Relaxed point defects in NaY2Al7C7 (P63/mmc)

Each is one defect in a periodic cell, named by the atoms that it adds and removes. Nearby atoms may have rearranged, and its site needn't be the most stable one. Unless it was free, the lattice is the bulk crystal's, which may come from another functional.

One interstitial He atom (Al56C56HeNa8Y16), relaxed in r2SCAN with the lattice free:
137
Lattice="-3.4244 -5.9314 -0.0001 -6.8489 0 0 0 -0.0006 -43.0507" pbc="T T T"
He -3.423 -3.941 -42.842
C -8.561 -4.942 -40.927
C -5.135 -4.942 -40.927
C -6.848 -1.975 -40.946
C -3.423 -1.975 -40.919
Al -5.129 -0.982 -40.762
Al -1.718 -0.982 -40.762
Al -6.848 -3.963 -40.73
Al -3.423 -3.954 -40.659
Al -8.547 -4.96 -38.892
Al -5.149 -4.96 -38.892
Al -6.848 -1.965 -38.898
Al -3.423 -1.949 -38.889
C -6.848 -3.955 -38.199
C -3.423 -3.957 -38.231
C -5.138 -0.984 -38.162
C -1.709 -0.984 -38.162
Y -5.136 -2.963 -36.593
Y -1.711 -2.963 -36.593
Y -6.848 -0.002 -36.547
Y -3.423 -0.001 -36.537
C -6.848 -1.98 -35.031
C -3.423 -1.982 -35.028
C -8.56 -4.942 -34.877
C -5.135 -4.942 -34.877
Al -6.848 -3.897 -34.257
Al -3.423 -3.899 -34.257
Al -5.137 -1.051 -34.241
Al -1.71 -1.051 -34.241
Al -8.56 -4.95 -32.445
Al -5.136 -4.95 -32.445
C -6.848 -3.96 -32.257
C -3.423 -3.96 -32.257
C -5.136 -0.994 -32.251
C -1.711 -0.994 -32.251
Al -6.848 -1.984 -32.058
Al -3.423 -1.984 -32.063
Al -6.848 -4.016 -30.266
Al -3.423 -4.016 -30.266
Al -5.135 -0.933 -30.25
Al -1.712 -0.933 -30.25
C -6.848 -1.977 -29.632
C -3.423 -1.977 -29.63
C -8.56 -4.946 -29.48
C -5.136 -4.946 -29.48
Y -8.56 -2.967 -27.962
Y -5.136 -2.967 -27.962
Y -6.848 -5.929 -27.917
Y -3.423 -5.929 -27.917
C -6.848 -3.949 -26.339
C -3.423 -3.95 -26.336
C -5.136 -0.993 -26.302
C -1.711 -0.993 -26.302
Al -8.559 -4.932 -25.617
Al -5.137 -4.932 -25.617
Al -6.848 -1.987 -25.614
Al -3.423 -1.986 -25.614
Al -6.848 -3.952 -23.755
Al -3.423 -3.952 -23.762
Al -5.136 -0.99 -23.788
Al -1.711 -0.99 -23.788
C -8.56 -4.942 -23.582
C -5.136 -4.942 -23.582
C -6.848 -1.978 -23.575
C -3.423 -1.978 -23.576
Na -5.126 -2.957 -21.527
Na -1.721 -2.957 -21.527
Na -6.848 -0.003 -21.539
Na -3.423 -0.014 -21.53
C -6.848 -3.953 -19.484
C -3.423 -3.954 -19.491
C -5.136 -0.988 -19.486
C -1.711 -0.988 -19.486
Al -8.562 -4.942 -19.292
Al -5.134 -4.942 -19.292
Al -6.848 -1.976 -19.306
Al -3.423 -1.978 -19.273
Al -3.423 -3.96 -17.453
Al -6.848 -3.948 -17.449
Al -5.145 -0.987 -17.45
Al -1.702 -0.987 -17.45
C -3.423 -1.98 -16.766
C -8.564 -4.942 -16.748
C -5.131 -4.942 -16.748
C -6.848 -1.975 -16.727
Y -6.848 -5.93 -15.151
Y -8.558 -2.965 -15.125
Y -5.138 -2.965 -15.125
Y -6.848 -0.001 -15.103
C -6.848 -3.956 -13.586
C -5.134 -0.988 -13.524
C -1.713 -0.988 -13.524
C -3.423 -3.954 -13.419
Al -8.504 -4.95 -12.809
Al -5.192 -4.95 -12.809
Al -6.848 -2.002 -12.8
Al -3.423 -1.938 -12.817
Al -3.423 -3.957 -11.034
C -8.561 -4.942 -10.811
C -5.135 -4.942 -10.811
C -6.848 -1.98 -10.808
C -3.423 -1.981 -10.814
Al -5.136 -0.989 -10.794
Al -1.711 -0.989 -10.794
Al -6.848 -3.957 -10.612
Al -8.615 -4.942 -8.814
Al -5.08 -4.942 -8.814
Al -3.423 -2.011 -8.821
Al -6.848 -1.948 -8.805
C -6.848 -3.953 -8.195
C -5.139 -0.989 -8.114
C -1.708 -0.989 -8.114
C -3.423 -3.956 -8.025
Y -3.423 -5.931 -6.472
Y -5.134 -2.965 -6.494
Y -1.713 -2.965 -6.494
Y -3.423 0 -6.526
C -8.551 -4.945 -4.886
C -5.145 -4.945 -4.886
C -3.423 -1.969 -4.907
C -6.848 -1.978 -4.83
Al -6.848 -3.968 -4.166
Al -3.423 -3.948 -4.189
Al -5.118 -0.983 -4.167
Al -1.729 -0.983 -4.167
Al -6.848 -1.977 -2.364
Al -8.564 -4.938 -2.315
Al -5.132 -4.938 -2.315
Al -3.423 -1.982 -2.295
C -3.423 -3.953 -2.191
C -6.848 -3.953 -2.114
C -5.135 -0.987 -2.118
C -1.712 -0.987 -2.118
Na -6.848 -5.917 -0.01
Na -8.464 -2.924 0
Na -5.232 -2.924 0
Na -6.848 -0.09 -0.013
